Relaxed structures from a DFT study of the etch step *NbBr + *Br → NbBr2(g) (the Nb is an adatom, and takes Br from the terrace) on Nb(110) with 3.3 Br per nm² on its terrace

They can include metastable forms and reference structures, such as a clean host or a free molecule. Learned potentials proposed many of the starting structures, and made any amorphous part.

A slab (Br5Nb65), relaxed in r2SCAN+rVV10 with the first 32 atoms held:
70
Lattice="11.4108 0 0 -3.8036 10.7582 0 0 0 22.5" pbc="T T F"
Nb 0.951 1.345 6
Nb 3.804 1.345 6
Nb 6.656 1.345 6
Nb 9.509 1.345 6
Nb 0 4.034 6
Nb 2.853 4.034 6
Nb 5.705 4.034 6
Nb 8.558 4.034 6
Nb -0.951 6.724 6
Nb 1.902 6.724 6
Nb 4.755 6.724 6
Nb 7.607 6.724 6
Nb -1.902 9.413 6
Nb 0.951 9.413 6
Nb 3.804 9.413 6
Nb 6.656 9.413 6
Nb 0 0 8.329
Nb 2.853 0 8.329
Nb 5.705 0 8.329
Nb 8.558 0 8.329
Nb -0.951 2.69 8.329
Nb 1.902 2.69 8.329
Nb 4.755 2.69 8.329
Nb 7.607 2.69 8.329
Nb -1.902 5.379 8.329
Nb 0.951 5.379 8.329
Nb 3.804 5.379 8.329
Nb 6.656 5.379 8.329
Nb -2.853 8.069 8.329
Nb 0 8.069 8.329
Nb 2.853 8.069 8.329
Nb 5.705 8.069 8.329
Nb 1.891 6.713 10.54
Nb 0.952 1.352 10.599
Nb 4.779 6.694 10.605
Nb 0.913 9.429 10.583
Nb 6.656 1.342 10.678
Nb 9.492 1.337 10.693
Nb 3.818 1.352 10.659
Nb 0.005 4.03 10.656
Nb 2.891 4.014 10.691
Nb 5.736 4.018 10.702
Nb 8.58 4.037 10.657
Nb 7.606 6.732 10.679
Nb -0.984 6.753 10.665
Nb -1.933 9.429 10.677
Nb 3.817 9.443 10.662
Nb 6.641 9.416 10.705
Nb 2.869 8.099 12.725
Nb 2.793 0.079 12.843
Nb 0.937 5.366 12.752
Nb 6.705 5.374 12.862
Nb 0.009 0.078 12.956
Nb -0.888 2.64 12.955
Nb 1.905 2.612 12.987
Nb 4.828 2.615 13.041
Nb 7.644 2.696 13.049
Nb 3.854 5.41 12.994
Nb 5.675 7.979 12.978
Nb -0.019 8.135 12.95
Nb 8.451 8.11 13.035
Nb 1.812 10.705 12.956
Nb 8.55 0.023 13.061
Nb -1.911 5.44 13.087
Nb 1.897 6.957 14.61
Br 6.677 1.156 15.047
Br 6.472 9.548 15.011
Br 3.282 3.701 15.058
Br 9.147 3.687 15.089
Br -1.427 7.238 15.124

A slab (Br5Nb65), relaxed in r2SCAN+rVV10 with the first 32 atoms held:
70
Lattice="11.4108 0 0 -3.8036 10.7582 0 0 0 22.5" pbc="T T F"
Nb 0.951 1.345 6
Nb 3.804 1.345 6
Nb 6.656 1.345 6
Nb 9.509 1.345 6
Nb 0 4.034 6
Nb 2.853 4.034 6
Nb 5.705 4.034 6
Nb 8.558 4.034 6
Nb -0.951 6.724 6
Nb 1.902 6.724 6
Nb 4.755 6.724 6
Nb 7.607 6.724 6
Nb -1.902 9.413 6
Nb 0.951 9.413 6
Nb 3.804 9.413 6
Nb 6.656 9.413 6
Nb 0 0 8.329
Nb 2.853 0 8.329
Nb 5.705 0 8.329
Nb 8.558 0 8.329
Nb -0.951 2.69 8.329
Nb 1.902 2.69 8.329
Nb 4.755 2.69 8.329
Nb 7.607 2.69 8.329
Nb -1.902 5.379 8.329
Nb 0.951 5.379 8.329
Nb 3.804 5.379 8.329
Nb 6.656 5.379 8.329
Nb -2.853 8.069 8.329
Nb 0 8.069 8.329
Nb 2.853 8.069 8.329
Nb 5.705 8.069 8.329
Nb 5.694 4.014 10.545
Nb 0.001 4.039 10.647
Nb 8.595 4.006 10.6
Nb 2.816 4.055 10.612
Nb 4.711 6.733 10.599
Nb 7.619 6.759 10.644
Nb 0.974 1.35 10.667
Nb 3.813 1.342 10.7
Nb 6.696 1.345 10.668
Nb 9.528 1.324 10.692
Nb -0.962 6.722 10.676
Nb 1.869 6.74 10.677
Nb -1.904 9.407 10.707
Nb 0.965 9.415 10.664
Nb 3.804 9.429 10.677
Nb 6.646 9.413 10.675
Nb 6.684 5.429 12.684
Nb -0.916 2.694 12.902
Nb 4.742 2.769 12.88
Nb 0.895 5.392 12.917
Nb 3.757 5.402 12.881
Nb 0.024 0.018 13.035
Nb 5.768 0.013 13.025
Nb 7.705 2.713 12.955
Nb 1.921 2.808 12.969
Nb 9.524 5.282 12.968
Nb 5.603 8.014 12.974
Nb 2.856 8.085 12.974
Nb -0.943 10.708 12.96
Nb 4.793 10.715 12.956
Nb -0.024 8.085 13.052
Nb 8.526 8.102 13.064
Nb 5.712 4.516 14.66
Br 1.491 1.174 15.041
Br 6.22 1.854 15.097
Br -1.399 6.871 15.061
Br 1.376 9.162 15.094
Br 6.686 9.253 15.051

A slab (Br5Nb65), relaxed in r2SCAN+rVV10 with the first 32 atoms held:
70
Lattice="11.4108 0 0 -3.8036 10.7582 0 0 0 22.5" pbc="T T F"
Nb 0.951 1.345 6
Nb 3.804 1.345 6
Nb 6.656 1.345 6
Nb 9.509 1.345 6
Nb 0 4.034 6
Nb 2.853 4.034 6
Nb 5.705 4.034 6
Nb 8.558 4.034 6
Nb -0.951 6.724 6
Nb 1.902 6.724 6
Nb 4.755 6.724 6
Nb 7.607 6.724 6
Nb -1.902 9.413 6
Nb 0.951 9.413 6
Nb 3.804 9.413 6
Nb 6.656 9.413 6
Nb 0 0 8.329
Nb 2.853 0 8.329
Nb 5.705 0 8.329
Nb 8.558 0 8.329
Nb -0.951 2.69 8.329
Nb 1.902 2.69 8.329
Nb 4.755 2.69 8.329
Nb 7.607 2.69 8.329
Nb -1.902 5.379 8.329
Nb 0.951 5.379 8.329
Nb 3.804 5.379 8.329
Nb 6.656 5.379 8.329
Nb -2.853 8.069 8.329
Nb 0 8.069 8.329
Nb 2.853 8.069 8.329
Nb 5.705 8.069 8.329
Nb 6.667 1.325 10.607
Nb -0.018 3.997 10.648
Nb 2.892 4.004 10.64
Nb 1.913 6.737 10.558
Nb 4.776 6.713 10.574
Nb -0.965 6.752 10.593
Nb 3.798 1.339 10.683
Nb 9.522 1.343 10.696
Nb 0.947 1.365 10.683
Nb 5.746 4.017 10.673
Nb 8.564 4.032 10.693
Nb 7.613 6.728 10.655
Nb -1.928 9.439 10.696
Nb 0.91 9.434 10.697
Nb 3.794 9.411 10.68
Nb 6.644 9.413 10.667
Nb 0.912 5.317 12.688
Nb 8.542 0.014 12.944
Nb 4.865 2.592 12.918
Nb 3.873 5.375 12.903
Nb 6.75 5.378 12.932
Nb 5.644 7.914 12.943
Nb 2.835 8.01 12.857
Nb 8.515 8.093 12.909
Nb 2.807 0.043 12.983
Nb 0.021 0.053 13.049
Nb 5.754 0.059 12.978
Nb 7.596 2.581 12.962
Nb -1.904 5.51 12.962
Nb -0.064 8.02 12.984
Nb 1.937 2.699 13.103
Nb 10.441 2.691 13.075
Nb 2.002 6.168 14.657
Br 8.615 4 14.992
Br 6.406 9.393 14.987
Br 0.557 9.745 15.018
Br 3.612 3.752 15.114
Br 0.533 1.704 15.159

A slab (Br5Nb65, net moment 0.3 μB), relaxed in r2SCAN+rVV10 with the first 32 atoms held:
70
Lattice="11.4108 0 0 -3.8036 10.7582 0 0 0 22.5" pbc="T T F"
Nb 0.951 1.345 6
Nb 3.804 1.345 6
Nb 6.656 1.345 6
Nb 9.509 1.345 6
Nb 0 4.034 6
Nb 2.853 4.034 6
Nb 5.705 4.034 6
Nb 8.558 4.034 6
Nb -0.951 6.724 6
Nb 1.902 6.724 6
Nb 4.755 6.724 6
Nb 7.607 6.724 6
Nb -1.902 9.413 6
Nb 0.951 9.413 6
Nb 3.804 9.413 6
Nb 6.656 9.413 6
Nb 0 0 8.329
Nb 2.853 0 8.329
Nb 5.705 0 8.329
Nb 8.558 0 8.329
Nb -0.951 2.69 8.329
Nb 1.902 2.69 8.329
Nb 4.755 2.69 8.329
Nb 7.607 2.69 8.329
Nb -1.902 5.379 8.329
Nb 0.951 5.379 8.329
Nb 3.804 5.379 8.329
Nb 6.656 5.379 8.329
Nb -2.853 8.069 8.329
Nb 0 8.069 8.329
Nb 2.853 8.069 8.329
Nb 5.705 8.069 8.329
Nb 6.667 1.324 10.607
Nb -0.018 3.998 10.649
Nb 2.892 4.003 10.64
Nb 1.913 6.735 10.561
Nb 4.775 6.712 10.574
Nb -0.964 6.752 10.595
Nb 3.797 1.339 10.681
Nb 9.522 1.342 10.696
Nb 0.946 1.366 10.68
Nb 5.746 4.017 10.672
Nb 8.565 4.033 10.693
Nb 7.613 6.729 10.654
Nb -1.928 9.439 10.695
Nb 0.911 9.434 10.699
Nb 3.795 9.411 10.678
Nb 6.643 9.412 10.666
Nb 0.912 5.319 12.693
Nb 8.543 0.012 12.944
Nb 4.868 2.59 12.918
Nb 3.874 5.372 12.902
Nb 6.748 5.377 12.928
Nb 5.642 7.911 12.944
Nb 2.836 8.009 12.854
Nb 8.513 8.092 12.91
Nb 2.804 0.044 12.979
Nb 0.021 0.055 13.046
Nb 5.754 0.058 12.98
Nb 7.598 2.579 12.961
Nb -1.902 5.511 12.964
Nb -0.063 8.02 12.988
Nb 1.937 2.698 13.102
Nb 10.441 2.692 13.074
Nb 2.007 6.183 14.664
Br 8.608 4.003 14.993
Br 6.449 9.367 14.985
Br 0.545 9.756 15.021
Br 3.611 3.743 15.114
Br 0.528 1.705 15.157

A slab (Br5Nb65, net moment 0.4 μB), relaxed in r2SCAN+rVV10 with the first 32 atoms held:
70
Lattice="11.4108 0 0 -3.8036 10.7582 0 0 0 22.5" pbc="T T F"
Nb 0.951 1.345 6
Nb 3.804 1.345 6
Nb 6.656 1.345 6
Nb 9.509 1.345 6
Nb 0 4.034 6
Nb 2.853 4.034 6
Nb 5.705 4.034 6
Nb 8.558 4.034 6
Nb -0.951 6.724 6
Nb 1.902 6.724 6
Nb 4.755 6.724 6
Nb 7.607 6.724 6
Nb -1.902 9.413 6
Nb 0.951 9.413 6
Nb 3.804 9.413 6
Nb 6.656 9.413 6
Nb 0 0 8.329
Nb 2.853 0 8.329
Nb 5.705 0 8.329
Nb 8.558 0 8.329
Nb -0.951 2.69 8.329
Nb 1.902 2.69 8.329
Nb 4.755 2.69 8.329
Nb 7.607 2.69 8.329
Nb -1.902 5.379 8.329
Nb 0.951 5.379 8.329
Nb 3.804 5.379 8.329
Nb 6.656 5.379 8.329
Nb -2.853 8.069 8.329
Nb 0 8.069 8.329
Nb 2.853 8.069 8.329
Nb 5.705 8.069 8.329
Nb 6.669 1.322 10.605
Nb -0.022 3.998 10.648
Nb 2.887 4.006 10.64
Nb -0.96 6.748 10.593
Nb 1.912 6.737 10.565
Nb 4.774 6.718 10.584
Nb 3.794 1.342 10.681
Nb 9.525 1.339 10.693
Nb 0.943 1.365 10.685
Nb 5.742 4.019 10.673
Nb 8.562 4.03 10.69
Nb 7.613 6.723 10.654
Nb -1.921 9.438 10.692
Nb 0.915 9.434 10.699
Nb 3.8 9.408 10.677
Nb 6.654 9.406 10.672
Nb 0.91 5.317 12.696
Nb 8.544 0.013 12.904
Nb 4.865 2.592 12.911
Nb 3.867 5.378 12.906
Nb 6.747 5.377 12.919
Nb 2.836 8.002 12.874
Nb 8.535 8.076 12.925
Nb 2.8 0.044 12.963
Nb 5.754 0.055 12.977
Nb 7.593 2.578 12.957
Nb -1.899 5.505 12.963
Nb 5.639 7.926 12.962
Nb -0.054 8.017 12.987
Nb 0.018 0.049 13.06
Nb 1.922 2.703 13.108
Nb 10.435 2.693 13.075
Nb 2.007 6.14 14.683
Br 8.574 4.018 14.99
Br 6.848 9.104 15.006
Br 0.531 9.761 15.014
Br 3.614 3.735 15.117
Br 0.496 1.708 15.166

A slab (Br3Nb64), relaxed in r2SCAN+rVV10 with the first 32 atoms held:
67
Lattice="11.4108 0 0 -3.8036 10.7582 0 0 0 22.5" pbc="T T F"
Nb 0.951 1.345 6
Nb 3.804 1.345 6
Nb 6.656 1.345 6
Nb 9.509 1.345 6
Nb 0 4.034 6
Nb 2.853 4.034 6
Nb 5.705 4.034 6
Nb 8.558 4.034 6
Nb -0.951 6.724 6
Nb 1.902 6.724 6
Nb 4.755 6.724 6
Nb 7.607 6.724 6
Nb -1.902 9.413 6
Nb 0.951 9.413 6
Nb 3.804 9.413 6
Nb 6.656 9.413 6
Nb 0 0 8.329
Nb 2.853 0 8.329
Nb 5.705 0 8.329
Nb 8.558 0 8.329
Nb -0.951 2.69 8.329
Nb 1.902 2.69 8.329
Nb 4.755 2.69 8.329
Nb 7.607 2.69 8.329
Nb -1.902 5.379 8.329
Nb 0.951 5.379 8.329
Nb 3.804 5.379 8.329
Nb 6.656 5.379 8.329
Nb -2.853 8.069 8.329
Nb 0 8.069 8.329
Nb 2.853 8.069 8.329
Nb 5.705 8.069 8.329
Nb 3.79 1.343 10.646
Nb 6.639 1.335 10.623
Nb 2.858 4.046 10.617
Nb -0.929 6.733 10.621
Nb 1.902 6.718 10.615
Nb 4.736 6.717 10.62
Nb 3.814 9.42 10.646
Nb 0.955 1.349 10.694
Nb 9.516 1.347 10.712
Nb -0.011 4.023 10.684
Nb 5.706 4.046 10.653
Nb 8.553 4.038 10.71
Nb 7.607 6.718 10.688
Nb -1.899 9.416 10.684
Nb 0.958 9.412 10.653
Nb 6.66 9.399 10.689
Nb 0.971 5.37 12.848
Nb 5.705 0.011 12.892
Nb 8.513 0.032 12.861
Nb 7.529 2.635 12.94
Nb 1.955 2.731 12.944
Nb 4.735 2.701 12.855
Nb 3.787 5.399 12.887
Nb 6.584 5.411 12.908
Nb -1.846 5.458 12.93
Nb -2.783 8.035 12.928
Nb 0.044 8.034 12.895
Nb 5.632 8.002 12.95
Nb 2.849 8.06 12.871
Nb -0.889 10.721 12.888
Nb 0.011 0.002 13.037
Nb 10.445 2.696 13.03
Br 0.69 1.681 15.046
Br 8.604 4.016 14.955
Br 6.995 8.996 15.005

A slab (Br3Nb64), relaxed in r2SCAN+rVV10 with the first 32 atoms held:
67
Lattice="11.4108 0 0 -3.8036 10.7582 0 0 0 22.5" pbc="T T F"
Nb 0.951 1.345 6
Nb 3.804 1.345 6
Nb 6.656 1.345 6
Nb 9.509 1.345 6
Nb 0 4.034 6
Nb 2.853 4.034 6
Nb 5.705 4.034 6
Nb 8.558 4.034 6
Nb -0.951 6.724 6
Nb 1.902 6.724 6
Nb 4.755 6.724 6
Nb 7.607 6.724 6
Nb -1.902 9.413 6
Nb 0.951 9.413 6
Nb 3.804 9.413 6
Nb 6.656 9.413 6
Nb 0 0 8.329
Nb 2.853 0 8.329
Nb 5.705 0 8.329
Nb 8.558 0 8.329
Nb -0.951 2.69 8.329
Nb 1.902 2.69 8.329
Nb 4.755 2.69 8.329
Nb 7.607 2.69 8.329
Nb -1.902 5.379 8.329
Nb 0.951 5.379 8.329
Nb 3.804 5.379 8.329
Nb 6.656 5.379 8.329
Nb -2.853 8.069 8.329
Nb 0 8.069 8.329
Nb 2.853 8.069 8.329
Nb 5.705 8.069 8.329
Nb -0.008 4.031 10.65
Nb 2.848 4.038 10.593
Nb 8.564 4.05 10.63
Nb 1.901 6.733 10.65
Nb 0.938 9.405 10.63
Nb 6.672 9.402 10.591
Nb 0.952 1.346 10.699
Nb 3.805 1.344 10.683
Nb 6.662 1.341 10.71
Nb 9.513 1.34 10.684
Nb 5.707 4.033 10.683
Nb -0.954 6.727 10.664
Nb 4.753 6.722 10.7
Nb 7.601 6.716 10.651
Nb -1.896 9.423 10.65
Nb 3.809 9.41 10.685
Nb 0.94 5.388 12.831
Nb 4.701 2.727 12.893
Nb 10.428 2.73 12.926
Nb 1.958 2.776 12.945
Nb 3.741 5.298 12.945
Nb 6.694 5.364 12.914
Nb 9.482 5.36 12.908
Nb -2.843 8.064 12.861
Nb 0.01 8.103 12.906
Nb 2.802 8.086 12.928
Nb 5.784 8.135 12.944
Nb -0.925 10.729 12.916
Nb 4.816 10.713 12.899
Nb 7.573 10.659 12.943
Nb 7.668 2.775 12.953
Nb 1.84 10.674 12.953
Br 6.92 1.158 14.948
Br 0.751 1.479 14.946
Br 4.55 6.876 14.947

A slab (Br3Nb64), relaxed in r2SCAN+rVV10 with the first 32 atoms held:
67
Lattice="11.4108 0 0 -3.8036 10.7582 0 0 0 22.5" pbc="T T F"
Nb 0.951 1.345 6
Nb 3.804 1.345 6
Nb 6.656 1.345 6
Nb 9.509 1.345 6
Nb 0 4.034 6
Nb 2.853 4.034 6
Nb 5.705 4.034 6
Nb 8.558 4.034 6
Nb -0.951 6.724 6
Nb 1.902 6.724 6
Nb 4.755 6.724 6
Nb 7.607 6.724 6
Nb -1.902 9.413 6
Nb 0.951 9.413 6
Nb 3.804 9.413 6
Nb 6.656 9.413 6
Nb 0 0 8.329
Nb 2.853 0 8.329
Nb 5.705 0 8.329
Nb 8.558 0 8.329
Nb -0.951 2.69 8.329
Nb 1.902 2.69 8.329
Nb 4.755 2.69 8.329
Nb 7.607 2.69 8.329
Nb -1.902 5.379 8.329
Nb 0.951 5.379 8.329
Nb 3.804 5.379 8.329
Nb 6.656 5.379 8.329
Nb -2.853 8.069 8.329
Nb 0 8.069 8.329
Nb 2.853 8.069 8.329
Nb 5.705 8.069 8.329
Nb 9.511 1.334 10.649
Nb 3.81 1.353 10.648
Nb 0.008 4.04 10.65
Nb 2.846 4.022 10.63
Nb 8.565 4.026 10.589
Nb 0.938 9.425 10.589
Nb 6.669 9.423 10.631
Nb 0.956 1.343 10.662
Nb 6.66 1.345 10.7
Nb 5.706 4.035 10.682
Nb -0.954 6.724 10.697
Nb 1.896 6.73 10.685
Nb 4.75 6.726 10.71
Nb 7.605 6.724 10.685
Nb -1.909 9.405 10.651
Nb 3.803 9.414 10.687
Nb -0.94 2.68 12.833
Nb 2.842 0.004 12.856
Nb 1.928 2.714 12.905
Nb 4.712 2.708 12.913
Nb 7.672 2.766 12.944
Nb 0.977 5.349 12.921
Nb 6.708 5.345 12.888
Nb 9.454 5.284 12.939
Nb 2.795 8.112 12.902
Nb 8.536 8.096 12.931
Nb 0.042 8.171 12.937
Nb 1.825 10.693 12.943
Nb 4.802 10.741 12.929
Nb 7.598 10.726 12.906
Nb 3.741 5.293 12.954
Nb 5.77 8.155 12.955
Br 6.849 1.201 14.948
Br -0.892 6.685 14.94
Br 4.523 6.889 14.949

A slab (Br5Nb65), relaxed in r2SCAN+rVV10 with the first 32 atoms held:
70
Lattice="11.4108 0 0 -3.8036 10.7582 0 0 0 22.5" pbc="T T F"
Nb 0.951 1.345 6
Nb 3.804 1.345 6
Nb 6.656 1.345 6
Nb 9.509 1.345 6
Nb 0 4.034 6
Nb 2.853 4.034 6
Nb 5.705 4.034 6
Nb 8.558 4.034 6
Nb -0.951 6.724 6
Nb 1.902 6.724 6
Nb 4.755 6.724 6
Nb 7.607 6.724 6
Nb -1.902 9.413 6
Nb 0.951 9.413 6
Nb 3.804 9.413 6
Nb 6.656 9.413 6
Nb 0 0 8.329
Nb 2.853 0 8.329
Nb 5.705 0 8.329
Nb 8.558 0 8.329
Nb -0.951 2.69 8.329
Nb 1.902 2.69 8.329
Nb 4.755 2.69 8.329
Nb 7.607 2.69 8.329
Nb -1.902 5.379 8.329
Nb 0.951 5.379 8.329
Nb 3.804 5.379 8.329
Nb 6.656 5.379 8.329
Nb -2.853 8.069 8.329
Nb 0 8.069 8.329
Nb 2.853 8.069 8.329
Nb 5.705 8.069 8.329
Nb 0.01 4.035 10.649
Nb 2.82 4.046 10.582
Nb 5.678 4.013 10.565
Nb 8.593 3.995 10.594
Nb 7.616 6.764 10.626
Nb 6.647 9.401 10.616
Nb 0.966 1.331 10.69
Nb 6.703 1.346 10.663
Nb 9.538 1.319 10.662
Nb 3.801 1.354 10.722
Nb -0.965 6.719 10.661
Nb 1.868 6.75 10.705
Nb 4.718 6.757 10.677
Nb -1.892 9.415 10.692
Nb 0.957 9.43 10.674
Nb 3.782 9.42 10.683
Nb 6.703 5.407 12.667
Nb -0.91 2.67 12.932
Nb 7.759 2.686 12.948
Nb 4.727 2.798 12.901
Nb 0.865 5.394 12.914
Nb 3.71 5.378 12.934
Nb 4.816 10.706 12.901
Nb 5.761 0.041 13.004
Nb 1.952 2.798 12.952
Nb 9.528 5.235 12.955
Nb 0.001 8.088 13.019
Nb 2.793 8.141 13.015
Nb 5.71 8.12 13.028
Nb 8.484 8.109 12.971
Nb 7.58 10.665 12.971
Nb -0.977 10.751 13.037
Nb 5.688 4.626 14.718
Br 1.1 1.273 14.983
Br -1.415 6.858 15.005
Br 6.271 2.031 15.117
Br 0.699 9.678 15.077
Br 4.274 6.965 15.156

A slab (Br5Nb65), relaxed in r2SCAN+rVV10 with the first 32 atoms held:
70
Lattice="11.4108 0 0 -3.8036 10.7582 0 0 0 22.5" pbc="T T F"
Nb 0.951 1.345 6
Nb 3.804 1.345 6
Nb 6.656 1.345 6
Nb 9.509 1.345 6
Nb 0 4.034 6
Nb 2.853 4.034 6
Nb 5.705 4.034 6
Nb 8.558 4.034 6
Nb -0.951 6.724 6
Nb 1.902 6.724 6
Nb 4.755 6.724 6
Nb 7.607 6.724 6
Nb -1.902 9.413 6
Nb 0.951 9.413 6
Nb 3.804 9.413 6
Nb 6.656 9.413 6
Nb 0 0 8.329
Nb 2.853 0 8.329
Nb 5.705 0 8.329
Nb 8.558 0 8.329
Nb -0.951 2.69 8.329
Nb 1.902 2.69 8.329
Nb 4.755 2.69 8.329
Nb 7.607 2.69 8.329
Nb -1.902 5.379 8.329
Nb 0.951 5.379 8.329
Nb 3.804 5.379 8.329
Nb 6.656 5.379 8.329
Nb -2.853 8.069 8.329
Nb 0 8.069 8.329
Nb 2.853 8.069 8.329
Nb 5.705 8.069 8.329
Nb 0.001 4.03 10.629
Nb 5.676 4.021 10.567
Nb 8.601 4.011 10.636
Nb 2.812 4.051 10.567
Nb -0.959 6.716 10.613
Nb 7.625 6.754 10.627
Nb 0.957 1.34 10.666
Nb 6.699 1.346 10.675
Nb 9.533 1.32 10.685
Nb 3.796 1.354 10.721
Nb 4.72 6.75 10.65
Nb 1.877 6.754 10.683
Nb -1.903 9.424 10.686
Nb 0.953 9.427 10.702
Nb 3.793 9.415 10.704
Nb 6.658 9.391 10.67
Nb 6.698 5.417 12.684
Nb -0.913 2.682 12.933
Nb 1.935 2.803 12.934
Nb 4.717 2.804 12.892
Nb -1.834 5.334 12.909
Nb 0.832 5.422 12.886
Nb 3.7 5.401 12.914
Nb -0.059 8.031 12.943
Nb 4.788 10.723 12.905
Nb 5.769 0.067 13.009
Nb 7.725 2.68 12.963
Nb -2.807 8.028 12.982
Nb 2.792 8.143 13.033
Nb 7.619 10.719 13.048
Nb -0.981 10.752 13.019
Nb 5.659 8.028 13.113
Nb 5.61 4.624 14.724
Br 1.261 1.336 15.023
Br 0.765 9.476 15.017
Br 6.199 2.038 15.144
Br 7.152 9.013 15.109
Br 4.138 6.901 15.2

A slab (Br5Nb65, net moment 0.3 μB), relaxed in r2SCAN+rVV10 with the first 32 atoms held:
70
Lattice="11.4108 0 0 -3.8036 10.7582 0 0 0 22.5" pbc="T T F"
Nb 0.951 1.345 6
Nb 3.804 1.345 6
Nb 6.656 1.345 6
Nb 9.509 1.345 6
Nb 0 4.034 6
Nb 2.853 4.034 6
Nb 5.705 4.034 6
Nb 8.558 4.034 6
Nb -0.951 6.724 6
Nb 1.902 6.724 6
Nb 4.755 6.724 6
Nb 7.607 6.724 6
Nb -1.902 9.413 6
Nb 0.951 9.413 6
Nb 3.804 9.413 6
Nb 6.656 9.413 6
Nb 0 0 8.329
Nb 2.853 0 8.329
Nb 5.705 0 8.329
Nb 8.558 0 8.329
Nb -0.951 2.69 8.329
Nb 1.902 2.69 8.329
Nb 4.755 2.69 8.329
Nb 7.607 2.69 8.329
Nb -1.902 5.379 8.329
Nb 0.951 5.379 8.329
Nb 3.804 5.379 8.329
Nb 6.656 5.379 8.329
Nb -2.853 8.069 8.329
Nb 0 8.069 8.329
Nb 2.853 8.069 8.329
Nb 5.705 8.069 8.329
Nb 0.959 1.362 10.612
Nb -0.015 4.011 10.621
Nb 8.576 4.034 10.593
Nb 1.919 6.738 10.586
Nb 4.79 6.708 10.579
Nb 3.825 1.331 10.681
Nb 6.652 1.328 10.692
Nb 9.499 1.329 10.655
Nb 2.872 4.005 10.68
Nb 5.732 4.006 10.681
Nb 7.604 6.731 10.657
Nb -0.994 6.755 10.692
Nb -1.929 9.426 10.682
Nb 0.918 9.397 10.655
Nb 3.811 9.406 10.722
Nb 6.642 9.425 10.685
Nb 0.912 5.333 12.707
Nb 2.781 0.044 12.862
Nb 7.686 2.714 12.927
Nb 10.463 2.671 12.887
Nb 3.912 5.344 12.931
Nb 6.776 5.317 12.852
Nb 2.896 7.961 12.891
Nb 5.653 7.974 12.939
Nb 8.577 0.014 13.022
Nb 0 0.1 12.95
Nb 4.819 2.584 13.019
Nb 1.898 2.661 13.029
Nb 9.435 5.364 12.989
Nb 8.454 8.136 13.015
Nb 1.823 10.661 13.01
Nb -0.081 8.098 13.081
Nb 2.111 6.13 14.752
Br 6.77 1.326 14.994
Br 6.51 9.483 14.977
Br -1.67 7.012 15.104
Br 3.377 3.722 15.163
Br 1.564 8.722 15.198
